Relaxed structures from a DFT study of these cases:
- an O vacancy with 2 N in place of 2 O beside it near the interface of amorphous Al2O3 on amorphous InGaZnO4
- an O vacancy near the interface of amorphous Al2O3 on amorphous InGaZnO4

They can include metastable forms and reference structures, such as a clean host or a free molecule. Learned potentials proposed many of the starting structures, and made any amorphous part.

A periodic cell (Al52Ga20In20N2O155Zn20, charge +2), relaxed in r2SCAN:
269
Lattice="11 0 0 0 11 0 0 0 25.6374" pbc="T T T"
O 7.561 9.491 0.239
O 0.256 9.919 0.237
Ga 8.293 3.722 0.297
In 2.577 3.956 0.493
O 5.679 7.199 0.636
Zn 6.909 0.254 0.678
Zn 3.544 0.535 0.673
In 9.401 9.085 1.029
Ga 5.7 5.319 1.053
O 8.966 5.285 1.091
In 10.931 6.13 1.095
In 3.573 7.518 1.12
O 1.381 7.723 1.134
O 5.846 3.248 1.161
O 3.843 5.387 1.341
O 9.104 2.615 1.584
Zn 10.997 2.901 1.617
O 0.443 0.979 1.732
O 3.132 2.188 1.669
O 3.331 9.885 1.711
Zn 1.463 9.656 1.802
O 0.942 4.486 2.125
O 5.826 0.305 2.387
Ga 5.741 2.141 2.548
O 9.647 7.511 2.477
O 8.8 10.575 2.495
O 6.41 5.593 2.834
Zn 8.438 5.799 2.942
Ga 10.376 0.324 3.046
O 4.354 7.745 3.108
O 0.389 9.734 3.446
Ga 2.853 2.026 3.453
Zn 8.856 2.896 3.46
In 4.261 9.925 3.591
O 1.139 6.727 3.683
O 7.131 2.182 3.777
O 4.597 2.724 3.911
Zn 5.014 4.743 3.905
Ga 1.368 4.882 3.903
Ga 10.786 7.945 3.851
In 7.402 0.009 4.092
O 9.386 4.535 4.249
O 1.593 3.01 4.283
Zn 2.949 7.12 4.311
In 6.06 7.4 4.319
O 2.922 0.475 4.46
O 10.065 1.427 4.484
O 3.236 5.179 4.53
O 6.051 9.486 4.549
O 7.939 6.863 4.967
Zn 1.49 10.093 5.029
O 2.956 8.882 5.079
Ga 5.821 2.535 5.463
O 6.208 4.356 5.523
Zn 0.104 2.979 5.604
O 10.67 8.132 5.639
O 8.553 10.097 5.695
O 0.868 4.882 5.819
O 6.81 1.11 5.974
In 8.317 4.961 5.96
O 4.973 6.952 6.117
In 2.79 4.047 6.302
In 9.845 0.543 6.486
In 8.786 8.128 6.518
Zn 2.931 0.966 6.557
O 4.271 2.459 6.592
Zn 0.39 6.539 6.607
O 0.783 10.66 6.72
O 9.77 2.66 7.033
In 3.739 8.361 6.973
O 4.433 10.451 7.011
O 1.574 2.461 7.066
Zn 5.718 5.56 7.295
O 9.543 6.225 7.319
In 6.764 10.557 7.275
O 1.77 7.643 7.412
O 7.149 8.546 7.708
O 7.42 4.551 7.855
Ga 0.858 9.187 7.903
O 3.969 4.62 7.956
O 8.562 0.426 8.161
In 8.097 2.568 8.495
Ga 4.499 2.782 8.536
O 10.137 8.978 8.624
In 0.34 2.947 8.747
O 6.123 1.978 8.752
Ga 4.348 10.722 8.851
O 3.416 1.268 9.043
Zn 8.8 5.436 8.971
O 5.449 6.516 9.127
O 3.397 9.144 9.088
N 1.967 9.616 9.392
O 6.044 10.351 9.43
O 0.127 1.064 9.591
O 9.539 3.742 9.644
Ga 4.091 5.385 9.681
In 6.599 8.166 9.662
O 1.714 3.953 9.985
In 9.486 10.942 9.997
Zn 1.865 0.421 10.098
Ga 9.988 7.915 10.144
O 8.394 6.941 10.209
O 4.446 3.633 10.3
Zn 6.273 1.104 10.522
O 8.161 1.47 10.571
O 0.418 6.947 10.647
Zn 1.962 8.163 10.688
O 3.178 6.491 10.81
Ga 2.915 3.07 11.217
O 9.682 9.35 11.32
In 1.071 5.216 11.626
O 5.952 8.61 11.582
O 2.239 1.433 11.692
In 9.2 2.759 11.778
Ga 4.381 7.544 11.804
O 5.261 1.085 12.13
Zn 8.13 6.291 12.099
N 3.25 9.018 12.053
O 10.988 3.531 12.318
O 8.153 4.495 12.408
Zn 4.796 10.238 12.433
O 2.817 4.314 12.572
O 10.144 0.957 12.774
Ga 0.955 1.305 13.019
O 5.381 6.591 13.002
Ga 9.693 9.033 13.156
O 8.245 7.796 13.257
Ga 2.084 9.221 13.424
Zn 4.37 4.915 13.46
O 0.445 8.286 13.47
Ga 5.914 1.964 13.59
O 0.323 5.619 13.598
O 7.775 2.129 13.682
Ga 6.436 8.114 13.691
O 5.854 3.775 13.901
O 6.063 9.93 14.027
O 1.545 10.84 14.029
Al 0.033 3.96 14.136
Al 7.711 4.018 14.064
O 0.994 2.491 14.365
Al 0.517 6.949 14.656
O 9.493 9.934 14.706
In 9.304 1.055 14.805
O 9.386 3.692 14.867
O 7.455 5.569 15.037
O 3.07 9.074 15.064
O 5.276 1.375 15.271
O 4.112 5.708 15.386
O 5.673 7.582 15.442
O 2.005 6.729 15.51
Al 3.693 7.493 15.623
Al 6.118 10.819 15.577
O 10.183 7.203 15.732
O 3.083 3.393 15.829
Al 2.014 10.407 15.756
Al 5.83 5.697 15.869
O 0.66 4.271 16.022
Al 1.422 2.504 16.097
Al 2.438 5.027 16.065
Al 8.591 6.478 16.138
O 7.732 0.297 16.165
Al 9.835 8.957 16.187
O 2.296 1.001 16.342
Al 4.603 2.7 16.369
O 8.177 8.242 16.426
O 0.51 9.62 16.393
O 10.545 1.848 16.505
Al 9.765 3.517 16.7
O 5.757 4.059 16.721
O 5.486 9.742 16.83
Al 6.523 8.232 16.991
O 8.903 5.087 17.214
O 8.049 2.753 17.265
O 6.681 6.346 17.41
O 3.884 7.653 17.427
Al 7.254 4.272 17.653
O 2.732 10.125 17.661
Al 7.849 1.083 17.753
O 2.458 5.24 17.832
O 4.328 1.917 17.917
Al 4.2 9.311 17.947
O 1.543 2.589 18.06
Al 0.983 9.566 18.109
Al 2.65 1.071 18.162
O 10.309 3.489 18.506
Al 2.683 6.843 18.468
O 10.15 9.075 18.512
Al 10.868 1.758 18.617
O 1.344 7.938 18.616
O 6.472 0.479 18.68
O 9.303 0.76 18.714
Al 1.133 4.292 18.665
O 0.881 0.195 18.822
O 6.702 8.474 18.761
O 0.096 5.732 18.905
Al 9.436 5.02 19.228
Al 7.183 6.754 19.185
O 8.92 6.815 19.339
Al 10.66 7.418 19.295
O 7.448 4.708 19.359
Al 5.124 1.489 19.481
O 4.535 9.326 19.701
Al 9.451 10.274 19.652
Al 6.368 9.947 19.849
O 3.352 0.867 19.879
O 3.442 6.712 20.033
O 0.432 1.902 20.43
O 1.873 4.235 20.357
O 5.93 6.365 20.382
O 5.974 2.783 20.464
O 7.986 10.151 20.539
Al 0.954 0.191 20.717
Al 6.138 4.598 20.811
Al 4.841 7.739 20.82
O 5.563 0.337 20.916
O 2.05 9.756 20.85
O 9.755 4.697 20.954
O 0.086 7.466 21.02
Al 3.74 10.462 20.984
Al 2.932 5.443 21.134
O 10.437 10.342 21.069
Al 1.278 2.978 21.475
O 6.2 8.761 21.504
O 4.37 4.545 21.668
Al 6.595 1.649 21.823
Al 0.039 5.769 21.83
Al 1.651 8.167 21.788
O 3.59 8.269 22.043
O 8.254 2.333 22.248
O 1.801 6.276 22.197
Al 7.59 9.606 22.173
O 7.176 4.841 22.313
Al 8.857 4.177 22.4
O 0.976 0.471 22.532
O 2.673 2.438 22.501
O 0.427 3.964 22.629
O 3.853 10.935 22.78
Al 4.128 3.332 22.926
Al 10.598 10.232 22.87
O 7.006 0.106 23.037
O 9.066 9.072 23.008
O 5.595 2.361 23.14
O 9.769 5.918 23.107
Al 2.445 0.843 23.315
O 0.77 8.864 23.282
O 5.022 6.47 23.573
Al 6.568 5.77 23.702
Al 4.142 7.94 23.665
Al 5.348 10.857 23.747
Al 9.272 7.449 23.762
Al 8.682 1.697 23.866
O 9.99 0.525 24.191
O 9.312 3.518 24.206
O 7.573 7.173 24.201
Al 0.097 3.925 24.321
O 5.362 9.152 24.261
O 4.048 3.468 24.691
O 2.842 8.091 24.812
O 2.138 0.511 24.976
Al 5.709 2.657 25.023
Al 1.048 8.402 25.013
O 6.683 4.614 25.082
O 7.491 1.958 25.185
O 1.005 5.151 25.178
O 10.269 7.66 25.22
Al 6.552 8.236 25.201
O 5.193 0.817 25.253
O 0.606 2.577 25.336
Al 0.431 0.748 25.491

A periodic cell (Al52Ga20In20N2O155Zn20, charge +3, net moment 1 μB), relaxed in r2SCAN:
269
Lattice="11 0 0 0 11 0 0 0 25.6374" pbc="T T T"
Ga 8.29 3.707 0.103
O 7.596 9.449 0.212
O 0.293 9.892 0.236
In 2.618 3.956 0.498
Zn 6.824 0.114 0.744
Zn 3.515 0.533 0.687
O 5.752 7.169 0.684
Ga 5.718 5.283 1.095
In 3.622 7.517 1.079
O 1.432 7.711 1.133
In 9.431 9.073 1.058
O 5.812 3.192 1.176
O 9.017 5.183 1.189
In 0.03 6.13 1.206
O 3.869 5.382 1.341
Zn 0.094 2.869 1.603
O 9.137 2.984 1.629
O 3.356 9.807 1.61
O 0.281 0.958 1.7
O 3.022 2.189 1.661
Zn 1.482 9.624 1.833
O 0.97 4.45 2.198
O 5.77 0.258 2.392
O 9.649 7.48 2.524
O 8.781 10.569 2.477
Ga 5.819 2.095 2.586
O 6.428 5.513 2.886
Ga 10.359 0.26 3.114
Zn 8.469 5.801 3.081
O 4.331 7.685 3.089
Ga 2.839 2.013 3.466
O 0.402 9.703 3.479
In 4.265 9.864 3.523
Zn 8.875 2.868 3.577
O 1.078 6.695 3.664
O 7.224 2.019 3.768
O 4.612 2.657 3.915
Zn 5.01 4.665 3.966
Ga 1.368 4.863 3.981
Ga 10.753 7.945 3.953
In 7.373 10.884 4.147
O 2.897 0.353 4.193
Zn 2.898 7.098 4.24
O 9.422 4.522 4.313
In 6.071 7.308 4.28
O 1.652 3.01 4.416
O 10.124 1.46 4.492
O 6.033 9.356 4.486
O 3.245 5.173 4.601
O 7.942 6.818 5.045
Zn 1.58 10.159 5.046
O 2.941 8.808 5.11
Ga 5.647 2.377 5.544
O 6.249 4.14 5.541
O 8.743 10.081 5.539
Zn 0.072 3.018 5.66
O 10.644 8.116 5.737
O 6.5 0.847 5.922
O 0.86 4.954 5.898
In 8.393 4.917 6.073
O 5.067 6.822 6.101
In 2.736 4.073 6.415
In 9.75 0.6 6.5
In 8.692 8.227 6.61
O 4.092 2.425 6.668
O 0.824 10.789 6.725
Zn 0.34 6.59 6.756
O 9.544 2.78 6.943
In 3.828 8.258 6.926
Zn 2.645 0.925 7.126
Zn 5.669 5.295 7.089
O 1.41 2.574 7.191
O 4.155 10.367 7.288
O 9.477 6.274 7.405
O 1.734 7.703 7.621
In 6.357 10.754 7.653
O 7.073 8.748 7.872
O 7.316 4.632 7.952
Ga 0.848 9.365 7.96
O 8.405 0.486 8.131
O 4.065 4.664 8.084
In 8.001 2.629 8.54
O 6.047 1.861 8.647
Ga 4.372 2.631 8.607
O 10.087 9.099 8.561
In 0.23 3.055 8.851
O 4.251 8.186 8.997
O 3.263 1.155 9.071
Zn 8.716 5.536 9.065
Ga 3.852 10.149 9.173
O 10.966 1.094 9.485
N 1.983 9.708 9.472
O 9.428 3.801 9.66
Zn 2.129 7.728 9.704
In 6.329 8.142 9.757
O 5.662 10.344 9.785
Ga 4.175 5.235 9.896
O 1.702 3.917 10.003
In 9.33 10.981 9.971
Ga 9.97 8.003 10.084
Zn 1.637 0.448 10.157
O 8.319 7.104 10.185
O 0.345 6.879 10.329
O 4.412 3.426 10.351
Zn 6.096 1.175 10.554
O 8.023 1.54 10.57
O 5.521 6.303 10.579
O 2.935 6.336 10.756
Ga 2.83 2.997 11.26
O 9.722 9.427 11.286
In 1.084 5.303 11.582
O 2.113 1.393 11.703
Ga 4.315 7.401 11.738
In 9.109 2.823 11.796
N 3.446 9.184 11.882
Zn 8.082 6.421 12.028
O 6 8.418 12.005
O 5.168 1.21 12.205
O 10.938 3.579 12.26
O 8.143 4.622 12.398
Zn 4.974 10.301 12.455
O 2.745 4.236 12.582
O 10.042 1.017 12.765
Ga 0.852 1.317 13.03
Ga 9.818 9.115 13.12
Ga 2.155 9.262 13.227
O 8.398 7.852 13.288
O 3.909 6.926 13.431
O 0.537 8.306 13.359
O 0.332 5.659 13.549
Ga 5.86 2.129 13.605
Zn 4.142 4.938 13.623
O 7.724 2.257 13.678
Ga 6.694 8.428 13.786
O 5.81 3.962 13.865
O 1.489 10.822 13.922
Al 7.712 4.12 14.042
Al 0.026 4.004 14.072
O 6.241 10.195 14.053
O 0.964 2.528 14.341
Al 0.585 6.996 14.588
O 9.534 10.006 14.671
In 9.272 1.143 14.808
O 9.4 3.735 14.846
O 3.088 9.137 14.9
O 7.502 5.621 15.04
Al 3.743 7.463 15.236
O 5.31 1.512 15.3
O 5.794 7.628 15.278
O 2.031 6.731 15.487
O 4.172 5.688 15.566
Al 2.018 10.422 15.633
Al 6.167 10.983 15.632
O 10.247 7.262 15.671
O 3.079 3.431 15.8
Al 5.885 5.726 15.885
O 0.657 4.296 16.034
Al 1.425 2.525 16.068
Al 2.447 5.073 16.093
Al 8.671 6.526 16.084
Al 9.878 9.005 16.128
O 7.794 0.385 16.199
O 2.293 1.008 16.271
O 0.551 9.646 16.345
Al 4.615 2.797 16.384
O 8.223 8.282 16.383
O 10.569 1.884 16.507
Al 9.846 3.588 16.68
O 5.837 4.081 16.736
O 5.549 9.797 16.784
Al 6.553 8.269 16.938
O 8.962 5.158 17.204
O 8.134 2.812 17.288
O 3.95 7.706 17.272
O 6.7 6.415 17.396
Al 7.329 4.316 17.643
O 2.777 10.165 17.622
Al 7.913 1.157 17.784
O 2.47 5.264 17.847
O 4.332 1.956 17.891
Al 4.236 9.327 17.857
O 1.578 2.594 18.037
Al 2.672 1.069 18.106
Al 1.039 9.59 18.051
Al 2.78 6.903 18.346
O 10.366 3.532 18.51
O 10.198 9.098 18.479
Al 10.912 1.783 18.598
O 1.396 7.953 18.557
O 6.507 0.544 18.672
O 9.349 0.795 18.741
Al 1.174 4.298 18.668
O 6.764 8.532 18.724
O 0.92 0.205 18.807
O 0.144 5.744 18.995
Al 7.234 6.815 19.155
Al 10.716 7.453 19.242
O 7.497 4.757 19.35
Al 9.469 5.039 19.259
Al 5.132 1.533 19.44
O 8.975 6.85 19.354
O 4.581 9.37 19.648
Al 9.496 10.282 19.627
O 3.398 0.889 19.848
Al 6.41 9.995 19.808
O 3.513 6.738 19.941
O 1.936 4.218 20.337
O 0.473 1.909 20.43
O 5.977 2.847 20.417
O 5.994 6.422 20.375
O 8.026 10.17 20.525
Al 0.987 0.195 20.7
Al 6.173 4.659 20.784
Al 4.87 7.782 20.753
O 2.108 9.775 20.85
O 5.617 0.387 20.92
Al 3.785 10.5 20.945
O 9.764 4.658 20.981
Al 2.988 5.466 21.039
O 0.152 7.497 20.981
O 10.486 10.307 21.045
Al 1.329 2.984 21.47
O 6.206 8.813 21.491
Al 6.57 1.74 21.748
O 4.405 4.582 21.66
Al 0.07 5.748 21.812
Al 1.716 8.195 21.778
O 3.633 8.229 22.017
O 1.834 6.298 22.094
Al 7.636 9.576 22.137
O 8.24 2.274 22.263
O 7.194 4.814 22.308
Al 8.853 4.092 22.402
O 0.998 0.453 22.528
O 2.721 2.419 22.482
O 0.519 3.999 22.633
Al 10.637 10.199 22.844
O 3.887 10.918 22.766
Al 4.152 3.35 22.913
O 9.098 9.043 22.976
O 7.106 0.073 23.116
O 5.612 2.347 23.133
O 9.873 6.006 23.075
Al 2.471 0.832 23.306
O 0.794 8.832 23.277
O 5.064 6.449 23.634
Al 4.174 7.91 23.642
Al 6.606 5.745 23.703
Al 5.37 10.822 23.741
Al 8.445 1.302 23.772
Al 9.321 7.457 23.782
O 9.951 0.426 24.151
O 9.319 3.699 24.165
O 7.624 7.131 24.21
Al 0.102 3.944 24.312
O 5.393 9.12 24.258
O 4.07 3.451 24.682
O 2.858 8.041 24.772
O 2.131 0.531 24.968
Al 5.696 2.605 25.043
Al 1.073 8.378 25.018
O 6.694 4.601 25.105
O 5.205 0.779 25.25
O 7.527 1.935 25.187
O 1.026 5.118 25.242
Al 6.581 8.184 25.193
O 0.511 2.542 25.301
O 10.282 7.629 25.276
Al 0.396 0.72 25.457

A periodic cell (Al52Ga20In20N2O155Zn20, charge +3, net moment 1 μB), relaxed in r2SCAN:
269
Lattice="11 0 0 0 11 0 0 0 25.6374" pbc="T T T"
O 7.626 9.437 0.283
O 0.318 9.906 0.267
Ga 8.283 3.661 0.363
In 2.607 3.925 0.499
Zn 6.944 0.215 0.557
Zn 3.573 0.494 0.668
O 5.728 7.177 0.673
In 9.486 9.017 1.044
O 9.035 5.204 1.149
Ga 5.749 5.303 1.072
In 10.973 6.101 1.068
In 3.607 7.483 1.135
O 1.412 7.69 1.116
O 5.987 3.159 1.229
O 3.896 5.345 1.357
O 3.22 2.178 1.642
Zn 10.956 2.889 1.648
O 9.064 2.538 1.669
O 3.426 9.805 1.653
O 0.529 0.993 1.772
Zn 1.557 9.606 1.805
O 0.965 4.459 2.124
O 5.959 0.183 2.316
O 9.782 7.45 2.544
O 9.045 10.476 2.522
Ga 5.838 2.001 2.59
O 6.511 5.53 2.841
Zn 8.581 5.702 3.019
Ga 10.58 0.275 3.131
O 4.433 7.716 3.114
Ga 2.918 1.978 3.418
Zn 8.799 2.704 3.549
O 0.574 9.695 3.512
In 4.373 9.848 3.555
O 1.383 6.78 3.67
Ga 1.53 4.92 3.821
O 4.691 2.617 3.929
Zn 5.123 4.623 3.882
Ga 10.979 7.909 3.882
In 7.574 10.759 3.935
O 7.138 1.85 3.983
O 3.024 0.363 4.243
In 6.202 7.304 4.226
O 1.714 2.998 4.309
O 9.417 4.32 4.327
O 3.36 5.125 4.469
Zn 3.159 7.097 4.482
O 6.191 9.39 4.515
O 10.187 1.369 4.559
O 8.065 6.74 4.979
Zn 1.75 10.098 5.04
O 3.167 8.861 5.264
Zn 10.971 3.155 5.469
O 6.272 4.223 5.508
Ga 5.83 2.402 5.559
O 0.916 4.942 5.681
O 10.825 8.098 5.698
O 8.638 10.128 5.743
In 8.352 4.804 6.044
O 5.054 6.853 5.951
In 2.778 3.951 6.145
In 8.92 8.018 6.536
In 9.943 0.622 6.602
O 7.019 1.471 6.578
O 4.166 2.337 6.594
Zn 0.505 6.476 6.691
O 0.98 10.688 6.753
Zn 2.48 1.081 6.971
O 9.645 2.782 7.01
O 1.368 2.654 7.081
Zn 5.692 5.479 7.138
In 4.042 8.253 7.12
O 4.927 10.239 7.087
In 7.043 10.457 7.226
O 9.612 6.064 7.337
O 1.956 7.54 7.525
O 7.308 8.441 7.749
O 3.916 4.636 7.822
Ga 0.939 9.059 7.778
O 7.262 4.538 7.941
O 8.724 0.349 8.309
In 7.859 2.442 8.392
O 10.231 8.788 8.404
Ga 4.364 2.856 8.526
Ga 4.688 0.045 8.719
In 0.171 3.121 8.74
O 3.267 1.26 8.841
O 5.061 6.884 8.827
O 5.812 1.816 8.948
Zn 8.684 5.431 8.978
O 3.353 9.513 8.963
N 2.056 9.74 9.314
O 0.166 1.141 9.411
Ga 3.89 5.531 9.476
O 6.139 10.321 9.603
O 9.396 3.766 9.659
In 6.539 8.21 9.658
O 1.59 4.122 9.968
Ga 9.908 7.97 10.01
Zn 1.86 0.541 10.064
O 4.292 3.806 10.214
O 8.334 6.96 10.191
In 9.569 0.217 10.301
O 8.036 1.635 10.533
O 0.365 7.067 10.61
Zn 1.939 8.175 10.605
Zn 6.276 1.007 10.726
O 3.095 6.537 10.77
Ga 2.799 3.254 11.201
O 9.609 9.358 11.231
O 2.218 1.566 11.636
In 0.935 5.324 11.641
O 5.888 8.512 11.621
In 9.097 2.939 11.71
Ga 4.283 7.538 11.825
N 3.147 9.052 11.966
Zn 8.15 6.384 12.099
O 5.152 1.087 12.225
O 10.929 3.567 12.307
O 10.135 0.927 12.393
O 8.066 4.598 12.435
Zn 4.714 10.227 12.46
O 2.684 4.42 12.615
Ga 0.891 1.322 12.914
O 5.165 6.637 13.121
Ga 9.638 9.071 13.081
O 8.184 7.863 13.263
O 0.37 8.304 13.44
Ga 2.003 9.231 13.377
Zn 4.271 4.904 13.537
Ga 5.874 1.979 13.635
O 7.753 2.151 13.629
O 0.106 5.664 13.574
Ga 6.357 8.117 13.709
O 5.804 3.791 13.912
O 5.987 9.941 14.035
O 1.496 10.87 13.955
Al 10.942 3.979 14.133
Al 7.644 4.074 14.078
O 0.74 2.39 14.353
Al 0.431 6.968 14.638
O 9.475 10.039 14.607
In 9.257 1.141 14.816
O 9.299 3.684 14.88
O 7.401 5.617 15.044
O 3.002 9.08 15.005
O 5.258 1.401 15.31
O 4.07 5.711 15.449
O 1.957 6.715 15.411
O 5.624 7.607 15.47
Al 3.64 7.502 15.599
Al 6.08 10.833 15.593
O 10.119 7.255 15.728
Al 1.959 10.427 15.713
O 3.028 3.388 15.758
O 0.627 4.277 15.928
Al 5.788 5.734 15.907
Al 2.387 5.03 16.038
Al 1.347 2.503 16.063
Al 9.769 9.023 16.095
O 7.708 0.313 16.16
Al 8.527 6.525 16.172
O 2.244 1.017 16.304
Al 4.553 2.733 16.378
O 8.124 8.319 16.388
O 0.44 9.663 16.358
O 10.482 1.867 16.528
Al 9.694 3.524 16.723
O 5.719 4.089 16.745
O 5.437 9.765 16.842
Al 6.487 8.274 17.004
O 8.87 5.104 17.207
O 8.004 2.765 17.274
O 6.691 6.386 17.411
O 3.82 7.67 17.403
O 2.679 10.138 17.614
Al 7.222 4.286 17.673
Al 7.82 1.091 17.764
O 2.399 5.246 17.8
O 4.275 1.945 17.918
Al 4.137 9.323 17.943
O 1.501 2.608 18.027
Al 2.603 1.081 18.142
Al 0.923 9.58 18.082
O 10.279 3.51 18.508
Al 2.64 6.844 18.457
Al 10.838 1.774 18.629
O 1.313 7.953 18.583
O 10.136 9.1 18.552
O 6.435 0.494 18.671
O 9.273 0.78 18.728
Al 1.111 4.295 18.689
O 0.86 0.21 18.809
O 6.685 8.494 18.768
O 0.084 5.744 18.924
Al 9.419 5.04 19.244
Al 7.172 6.78 19.202
O 8.908 6.833 19.337
Al 10.648 7.441 19.305
O 7.439 4.728 19.369
Al 5.092 1.508 19.48
O 4.503 9.331 19.69
Al 9.436 10.297 19.672
O 3.316 0.872 19.866
Al 6.343 9.964 19.852
O 3.421 6.705 20.01
O 0.432 1.912 20.422
O 1.876 4.223 20.359
O 5.915 6.372 20.386
O 5.971 2.789 20.463
O 7.963 10.171 20.541
Al 0.954 0.194 20.711
Al 6.135 4.605 20.83
Al 4.821 7.744 20.803
O 5.532 0.35 20.907
O 2.046 9.751 20.854
O 9.749 4.707 20.959
O 0.086 7.473 21.028
Al 3.727 10.478 20.973
Al 2.932 5.44 21.133
O 10.427 10.366 21.083
Al 1.285 2.965 21.488
O 6.181 8.771 21.491
O 4.373 4.554 21.679
Al 6.602 1.647 21.828
Al 0.038 5.768 21.829
Al 1.654 8.162 21.797
O 3.59 8.226 22.052
O 1.794 6.26 22.196
Al 7.585 9.596 22.168
O 8.274 2.325 22.252
O 7.185 4.834 22.328
Al 8.873 4.173 22.413
O 0.99 0.489 22.523
O 2.691 2.451 22.52
O 0.404 3.934 22.633
O 3.847 10.914 22.777
Al 4.152 3.343 22.948
Al 10.609 10.238 22.877
O 6.991 0.091 23.019
O 9.065 9.062 23.004
O 5.62 2.375 23.144
O 9.783 5.908 23.118
Al 2.458 0.847 23.316
O 0.784 8.872 23.29
O 5.042 6.435 23.624
Al 6.59 5.742 23.734
Al 4.17 7.91 23.669
Al 5.346 10.822 23.73
Al 9.285 7.444 23.76
Al 8.735 1.708 23.866
O 10.018 0.509 24.207
O 9.316 3.511 24.235
O 7.599 7.142 24.224
Al 0.105 3.904 24.332
O 5.401 9.124 24.267
O 4.093 3.454 24.718
O 2.875 8.071 24.813
O 2.16 0.528 24.979
Al 5.739 2.629 25.039
Al 1.092 8.395 25.009
O 6.699 4.579 25.122
O 5.211 0.794 25.229
O 7.526 1.918 25.173
O 1.05 5.119 25.168
O 10.301 7.641 25.214
Al 6.587 8.212 25.224
O 0.581 2.564 25.377
Al 0.465 0.736 25.525
